Relaxed surfaces of Lu2Si2O7 (Fd-3m)

Miller indices refer to the conventional cell with roughly a = 9.5 Å. A slab's termination, or an adsorbate's site, needn't be the most stable one. Unless it was free, the lattice is the bulk crystal's, which may come from another functional.

A (110) slab (16 Lu, 56 O and 16 Si atoms), relaxed in r2SCAN:
88
Lattice="6.7255 0 0 0 9.5113 0 0 0 28.691" pbc="T T F"
O 3.713 1.655 7.354
O 6.375 1.655 7.354
Lu 1.681 2.893 7.629
Si 5.044 2.6 7.911
O 3.745 3.92 8.078
O 6.344 3.92 8.078
O 5.044 8.547 9.01
Lu 3.368 0.234 9.128
Lu 6.721 0.234 9.128
O 1.681 1.592 9.201
O 1.681 4.431 9.201
O 1.681 8.292 9.242
O 5.044 1.967 9.476
Si 3.444 4.822 9.494
Si 6.644 4.822 9.494
O 5.044 5.505 9.486
O 0.381 6.218 10.403
O 2.982 6.218 10.403
Lu 5.044 7.339 10.712
O 3.67 3.717 10.757
O 6.418 3.717 10.757
Si 1.681 7.44 10.789
Lu 1.681 2.386 11.12
Si 5.044 2.499 11.133
O 0.333 8.492 11.326
O 3.029 8.492 11.326
O 3.721 1.343 11.4
O 6.367 1.343 11.4
O 5.044 6.147 12.512
O 1.681 6.596 12.599
Si 3.367 0.128 12.651
Si 6.721 0.128 12.651
O 1.681 0.798 12.678
O 5.044 3.196 12.733
O 1.681 3.715 12.713
Lu 0.011 4.954 12.732
Lu 3.352 4.954 12.732
O 5.044 9.023 12.69
O 3.714 1.345 14.015
O 6.374 1.345 14.015
O 0.367 8.475 13.956
O 2.996 8.475 13.956
Lu 5.044 7.343 14.226
Si 1.681 7.272 14.282
Si 5.044 2.516 14.409
Lu 1.681 2.587 14.465
O 3.73 3.719 14.735
O 6.359 3.719 14.735
O 0.351 6.101 14.676
O 3.011 6.101 14.676
Lu 3.374 0.199 15.959
Lu 6.714 0.199 15.959
O 1.681 4.267 16.001
Si 0.004 4.883 16.04
Si 3.358 4.883 16.04
O 5.044 5.553 16.013
O 1.681 7.952 15.958
O 5.044 8.47 15.978
O 5.044 1.841 16.092
O 1.681 1.392 16.179
O 0.359 6.098 17.291
O 3.004 6.098 17.291
O 3.696 3.736 17.365
O 6.392 3.736 17.365
Lu 5.044 7.141 17.571
Si 1.681 7.255 17.558
Si 5.044 2.685 17.902
O 0.308 8.473 17.934
O 3.055 8.473 17.934
Lu 1.681 2.583 17.979
O 3.744 1.462 18.288
O 6.344 1.462 18.288
Si 0.081 0.066 19.197
Si 3.281 0.066 19.197
O 1.681 0.749 19.205
O 1.681 6.723 19.215
O 5.044 3.537 19.449
O 5.044 6.347 19.49
O 5.044 9.186 19.49
Lu 0.005 4.99 19.563
Lu 3.358 4.99 19.563
O 1.681 3.791 19.681
O 0.382 8.675 20.613
O 2.981 8.675 20.613
Si 1.681 7.356 20.78
Lu 5.044 7.648 21.062
O 0.35 6.411 21.337
O 3.013 6.411 21.337

A (110) slab (16 Lu, 56 O and 16 Si atoms), relaxed in r2SCAN with the first 30 atoms held:
88
Lattice="6.7255 0 0 0 9.5113 0 0 0 27.3735" pbc="T T F"
O 3.727 1.189 12.3
O 6.362 1.189 12.3
O 0.364 8.322 12.3
O 2.999 8.322 12.3
Lu 1.681 2.378 12.664
Si 5.044 2.378 12.664
Si 1.681 7.133 12.664
Lu 5.044 7.133 12.664
O 3.727 3.567 13.028
O 6.362 3.567 13.028
O 0.364 5.945 13.028
O 2.999 5.945 13.028
Lu 0 0 14.346
Lu 3.363 0 14.346
O 1.681 1.189 14.346
O 5.044 1.703 14.346
O 1.681 4.081 14.346
Si 0 4.756 14.346
Si 3.363 4.756 14.346
O 5.044 5.43 14.346
O 1.681 7.808 14.346
O 5.044 8.322 14.346
O 3.727 3.567 15.663
O 6.362 3.567 15.663
O 0.364 5.945 15.663
O 2.999 5.945 15.663
Lu 1.681 2.378 16.027
Si 5.044 2.378 16.027
Si 1.681 7.133 16.027
Lu 5.044 7.133 16.027
O 1.681 1.249 7.415
O 1.681 4.453 7.374
O 5.044 5.058 7.374
O 5.044 8.263 7.415
Lu 0 0 7.721
Lu 3.363 0 7.721
O 5.044 1.557 7.702
O 1.681 7.954 7.702
Si 0 4.756 7.905
Si 3.363 4.756 7.905
O 3.641 3.475 8.873
O 6.447 3.475 8.873
O 0.279 6.036 8.873
O 3.084 6.036 8.873
Lu 1.681 2.222 9.261
Si 5.044 2.226 9.273
Si 1.681 7.285 9.273
Lu 5.044 7.289 9.261
O 3.698 1.165 9.709
O 6.391 1.165 9.709
O 0.335 8.346 9.709
O 3.028 8.346 9.709
O 5.044 3.051 10.921
O 1.681 3.558 10.893
O 5.044 5.954 10.893
O 1.681 6.461 10.921
O 1.681 0.659 10.982
O 5.044 8.852 10.982
Si 0 0 11.051
Si 3.363 0 11.051
Lu 0 4.756 11.145
Lu 3.363 4.756 11.145
O 3.739 1.168 16.338
O 6.349 1.168 16.338
O 0.377 8.344 16.338
O 2.986 8.344 16.338
O 1.681 0.708 17.65
O 5.044 3.094 17.64
O 1.681 6.417 17.64
O 5.044 8.803 17.65
Si 0 0 17.698
Si 3.363 0 17.698
O 1.681 3.47 17.878
O 5.044 6.041 17.878
Lu 0 4.756 18.206
Lu 3.363 4.756 18.206
O 3.783 1.14 18.938
O 6.305 1.14 18.938
O 0.42 8.371 18.938
O 2.942 8.371 18.938
Si 5.044 2.358 19.16
Si 1.681 7.153 19.16
Lu 1.681 2.081 19.418
Lu 5.044 7.431 19.418
O 3.733 3.298 19.8
O 6.356 3.298 19.8
O 0.37 6.213 19.8
O 2.993 6.213 19.8
